Relaxed structures: Pa-3 ZnSe2(110) on P63/mmc MoTe2(0001)

2 cells of ZnSe2(110) on 10 of MoTe2(0001), with [001] along [1-100]; the film is strained by −0.2% and −2.2% in the plane and +1.2% along its normal. The learned potential PET-MAD placed the film on the substrate, for up to three pairs of terminations. DFT then relaxed up to 6 Å on each side of the interface, with the rest of the substrate held and the rest of the film rigid, and the same atoms of each slab alone.

The interface (40 Mo, 80 Se, 80 Te and 40 Zn atoms), relaxed in r2SCAN+rVV10:
240
Lattice="0 6.1415 0 -17.7291 0 0 0 0 64" pbc="T T F"
Te -15.961 1.024 7.087
Te -12.415 1.024 7.087
Te -8.87 1.024 7.087
Te -5.324 1.024 7.087
Te -1.778 1.024 7.087
Te -14.188 4.094 7.087
Te -10.642 4.094 7.087
Te -7.097 4.094 7.087
Te -3.551 4.094 7.087
Te -0.005 4.094 7.087
Mo -14.19 2.048 8.877
Mo -10.644 2.048 8.877
Mo -7.099 2.048 8.877
Mo -3.553 2.048 8.877
Mo -0.007 2.048 8.877
Mo -15.963 5.119 8.877
Mo -12.417 5.119 8.877
Mo -8.871 5.119 8.877
Mo -5.326 5.119 8.877
Mo -1.78 5.119 8.877
Te -15.962 1.024 10.671
Te -12.416 1.024 10.671
Te -8.87 1.024 10.671
Te -5.325 1.024 10.671
Te -1.779 1.024 10.671
Te -14.189 4.094 10.671
Te -10.643 4.094 10.671
Te -7.098 4.094 10.671
Te -3.552 4.094 10.671
Te -0.006 4.094 10.671
Te -14.183 2.047 14.149
Te -10.637 2.047 14.149
Te -7.092 2.047 14.149
Te -3.546 2.047 14.149
Te 0 2.047 14.149
Te -15.956 5.118 14.149
Te -12.41 5.118 14.149
Te -8.865 5.118 14.149
Te -5.319 5.118 14.149
Te -1.773 5.118 14.149
Mo -15.956 1.024 15.944
Mo -12.41 1.024 15.944
Mo -8.865 1.024 15.944
Mo -5.319 1.024 15.944
Mo -1.773 1.024 15.944
Mo -14.183 4.094 15.944
Mo -10.637 4.094 15.944
Mo -7.092 4.094 15.944
Mo -3.546 4.094 15.944
Mo 0 4.094 15.944
Te -14.183 2.047 17.739
Te -10.637 2.047 17.739
Te -7.092 2.047 17.739
Te -3.546 2.047 17.739
Te 0 2.047 17.739
Te -15.956 5.118 17.739
Te -12.41 5.118 17.739
Te -8.865 5.118 17.739
Te -5.319 5.118 17.739
Te -1.773 5.118 17.739
Te -15.956 1.024 21.268
Te -12.41 1.024 21.268
Te -8.865 1.024 21.268
Te -5.319 1.024 21.268
Te -1.773 1.024 21.268
Te -14.183 4.094 21.268
Te -10.637 4.094 21.268
Te -7.092 4.094 21.268
Te -3.546 4.094 21.268
Te 0 4.094 21.268
Mo -14.183 2.047 23.064
Mo -10.637 2.047 23.064
Mo -7.092 2.047 23.064
Mo -3.546 2.047 23.064
Mo 0 2.047 23.064
Mo -15.956 5.118 23.064
Mo -12.41 5.118 23.064
Mo -8.865 5.118 23.064
Mo -5.319 5.118 23.064
Mo -1.773 5.118 23.064
Te -15.956 1.024 24.859
Te -12.41 1.024 24.859
Te -8.865 1.024 24.859
Te -5.319 1.024 24.859
Te -1.773 1.024 24.859
Te -14.183 4.094 24.859
Te -10.637 4.094 24.859
Te -7.092 4.094 24.859
Te -3.546 4.094 24.859
Te 0 4.094 24.859
Te -17.68 2.084 28.349
Te -7.061 2.066 28.333
Te -3.512 2.065 28.305
Te -5.291 5.148 28.316
Te -15.898 5.168 28.35
Te -8.829 5.152 28.347
Te -1.733 5.157 28.3
Te -14.132 2.089 28.379
Te -10.604 2.078 28.392
Te -12.376 5.169 28.377
Mo -1.754 1.046 30.116
Mo -5.275 1.059 30.117
Mo -7.046 4.107 30.12
Mo -3.502 4.116 30.082
Mo -17.701 4.162 30.111
Mo -8.8 1.044 30.161
Mo -15.909 1.062 30.159
Mo -12.382 1.056 30.196
Mo -14.146 4.135 30.169
Mo -10.594 4.153 30.154
Te -17.72 2.112 31.882
Te -10.569 2.104 31.928
Te -7.021 2.075 31.944
Te -3.506 2.092 31.904
Te -8.784 5.126 31.934
Te -5.256 5.138 31.887
Te -1.768 5.139 31.9
Te -15.943 5.157 31.938
Te -14.163 2.097 31.978
Te -12.369 5.142 31.976
Se -0.47 0.848 34.59
Se -9.812 0.899 34.645
Se -4.16 0.57 35.431
Se -12.993 0.529 35.486
Se -14.847 5.13 35.597
Se -6.016 5.188 35.553
Zn -0.612 2.872 35.945
Zn -9.54 2.902 35.991
Zn -13.965 2.764 36.099
Zn -5.123 2.813 36.067
Se -0.681 5.318 36.419
Se -9.539 5.356 36.449
Se -16.181 2.153 37.015
Se -7.326 2.174 36.978
Zn -2.887 6.019 37.595
Zn -11.75 6.011 37.671
Zn -16.069 5.78 37.782
Zn -7.184 5.818 37.783
Se -3.765 3.612 37.947
Se -1.874 2.207 37.986
Se -12.623 3.599 37.979
Se -10.729 2.208 38.065
Se -16.105 3.527 38.947
Se -7.249 3.543 38.912
Se -13.901 0.464 39.166
Se -5.028 0.469 39.161
Se -17.358 0.456 40.123
Se -8.479 0.458 40.125
Se -10.44 5.291 40.142
Se -1.584 5.283 40.125
Zn -13.904 2.848 40.2
Zn -5.043 2.849 40.198
Zn -9.45 2.902 40.238
Zn -0.581 2.899 40.224
Se -13.893 5.271 41.124
Se -5.029 5.271 41.124
Se -11.672 2.205 41.422
Se -2.807 2.205 41.422
Se -15.144 2.197 42.4
Se -6.28 2.197 42.4
Se -17.079 3.55 42.4
Se -8.215 3.55 42.4
Zn -16.112 5.944 42.398
Zn -11.681 5.946 42.395
Zn -7.248 5.944 42.398
Zn -2.817 5.946 42.395
Se -11.683 3.548 43.367
Se -2.818 3.548 43.367
Se -9.472 0.472 43.672
Se -0.607 0.472 43.672
Se -12.928 0.47 44.642
Se -4.064 0.47 44.642
Zn -13.891 2.877 44.643
Zn -9.465 2.871 44.645
Zn -5.026 2.877 44.643
Zn -0.6 2.871 44.645
Se -14.864 5.281 44.645
Se -5.999 5.281 44.645
Se -9.461 5.271 45.616
Se -0.597 5.271 45.616
Se -16.104 2.205 45.914
Se -7.239 2.205 45.914
Se -10.712 2.197 46.893
Se -1.847 2.197 46.893
Se -12.647 3.55 46.892
Se -3.782 3.55 46.892
Zn -16.114 5.946 46.887
Zn -11.68 5.944 46.89
Zn -7.249 5.946 46.887
Zn -2.815 5.944 46.89
Se -16.115 3.548 47.859
Se -7.251 3.548 47.859
Se -13.904 0.472 48.164
Se -5.04 0.472 48.164
Se -17.36 0.47 49.134
Se -8.496 0.47 49.134
Zn -13.897 2.871 49.138
Zn -9.459 2.877 49.136
Zn -5.032 2.871 49.138
Zn -0.594 2.877 49.136
Se -10.432 5.281 49.138
Se -1.567 5.281 49.138
Se -13.893 5.271 50.109
Se -5.029 5.271 50.109
Se -11.672 2.205 50.407
Se -2.807 2.205 50.407
Se -15.144 2.197 51.386
Se -6.28 2.197 51.386
Se -17.079 3.55 51.385
Se -8.215 3.55 51.385
Zn -16.112 5.944 51.383
Zn -11.681 5.946 51.38
Zn -7.248 5.944 51.383
Zn -2.817 5.946 51.38
Se -11.671 3.54 52.365
Se -2.806 3.54 52.365
Se -9.459 0.474 52.597
Se -0.595 0.474 52.597
Se -14.848 5.276 53.526
Se -5.984 5.276 53.526
Se -12.965 0.545 53.561
Se -4.1 0.545 53.561
Zn -9.497 2.722 53.767
Zn -0.633 2.722 53.767
Zn -13.817 2.949 53.871
Zn -4.952 2.949 53.871
Se -9.385 5.224 54.519
Se -0.521 5.224 54.519
Se -16.027 2.274 55.15
Se -7.163 2.274 55.15
Zn -11.597 5.858 55.433
Zn -2.732 5.858 55.433
Zn -16.084 5.876 55.593
Zn -7.219 5.876 55.593
Se -10.741 2.084 55.951
Se -1.877 2.084 55.951
Se -12.569 3.629 56.031
Se -3.705 3.629 56.031
Se -16.112 3.865 56.941
Se -7.248 3.865 56.941

The strained slab of Pa-3 ZnSe2(110) alone (80 Se and 40 Zn atoms), relaxed in r2SCAN+rVV10:
120
Lattice="0 6.1415 0 -17.7291 0 0 0 0 35.84" pbc="T T F"
Se -9.524 0.785 6.734
Se -0.662 0.787 6.734
Se -13.006 0.57 7.601
Se -4.142 0.569 7.602
Se -14.847 5.164 7.704
Se -5.983 5.163 7.704
Zn -9.513 2.788 8.107
Zn -0.648 2.789 8.107
Zn -13.972 2.796 8.265
Zn -5.107 2.795 8.265
Se -9.549 5.324 8.528
Se -0.684 5.325 8.528
Se -16.182 2.163 9.151
Se -7.318 2.162 9.151
Zn -11.758 6.033 9.755
Zn -2.893 6.033 9.755
Zn -16.03 5.795 9.903
Zn -7.166 5.794 9.904
Se -12.617 3.621 10.126
Se -3.753 3.621 10.126
Se -10.729 2.214 10.18
Se -1.864 2.215 10.18
Se -16.114 3.546 11.074
Se -7.249 3.545 11.075
Se -13.894 0.473 11.307
Se -5.029 0.473 11.307
Se -17.346 0.461 12.269
Se -8.482 0.46 12.269
Se -10.44 5.293 12.271
Se -1.576 5.294 12.271
Zn -13.909 2.855 12.35
Zn -9.443 2.904 12.39
Zn -5.044 2.855 12.35
Zn -0.579 2.904 12.39
Se -13.893 5.279 13.267
Se -5.029 5.279 13.267
Se -11.671 2.213 13.565
Se -2.807 2.213 13.565
Se -15.144 2.205 14.544
Se -6.28 2.205 14.544
Se -17.079 3.558 14.543
Se -8.215 3.558 14.543
Zn -16.112 5.952 14.541
Zn -11.681 5.953 14.538
Zn -7.247 5.952 14.541
Zn -2.817 5.953 14.538
Se -11.683 3.556 15.51
Se -2.818 3.556 15.51
Se -9.472 0.48 15.815
Se -0.607 0.48 15.815
Se -12.928 0.478 16.785
Se -4.063 0.478 16.785
Zn -13.891 2.885 16.787
Zn -9.465 2.879 16.789
Zn -5.026 2.885 16.787
Zn -0.6 2.879 16.789
Se -14.864 5.289 16.789
Se -5.999 5.289 16.789
Se -9.461 5.279 17.76
Se -0.596 5.279 17.76
Se -16.104 2.213 18.058
Se -7.239 2.213 18.058
Se -10.712 2.205 19.037
Se -1.847 2.205 19.037
Se -12.647 3.558 19.036
Se -3.782 3.558 19.036
Zn -16.113 5.953 19.031
Zn -11.68 5.952 19.034
Zn -7.249 5.953 19.031
Zn -2.815 5.952 19.034
Se -16.115 3.556 20.003
Se -7.251 3.556 20.003
Se -13.904 0.48 20.308
Se -5.04 0.48 20.308
Se -17.36 0.478 21.278
Se -8.496 0.478 21.278
Zn -13.897 2.879 21.282
Zn -9.459 2.885 21.279
Zn -5.032 2.879 21.282
Zn -0.594 2.885 21.279
Se -10.432 5.289 21.282
Se -1.567 5.289 21.282
Se -13.893 5.279 22.253
Se -5.029 5.279 22.253
Se -11.671 2.213 22.551
Se -2.807 2.213 22.551
Se -15.144 2.205 23.529
Se -6.28 2.205 23.529
Se -17.079 3.558 23.529
Se -8.215 3.558 23.529
Zn -16.112 5.952 23.527
Zn -11.681 5.953 23.523
Zn -7.247 5.952 23.527
Zn -2.817 5.953 23.523
Se -11.671 3.548 24.509
Se -2.806 3.548 24.509
Se -9.459 0.482 24.74
Se -0.595 0.482 24.74
Se -12.965 0.553 25.704
Se -4.1 0.553 25.704
Se -14.848 5.284 25.67
Se -5.984 5.284 25.67
Zn -9.497 2.73 25.911
Zn -0.632 2.73 25.911
Zn -13.817 2.957 26.015
Zn -4.952 2.957 26.015
Se -9.385 5.232 26.663
Se -0.521 5.232 26.663
Se -16.027 2.282 27.294
Se -7.162 2.282 27.294
Zn -11.596 5.866 27.577
Zn -2.732 5.866 27.577
Zn -16.084 5.884 27.736
Zn -7.219 5.884 27.736
Se -10.741 2.092 28.095
Se -1.877 2.092 28.095
Se -12.569 3.637 28.175
Se -3.705 3.637 28.175
Se -16.112 3.873 29.085
Se -7.247 3.873 29.085
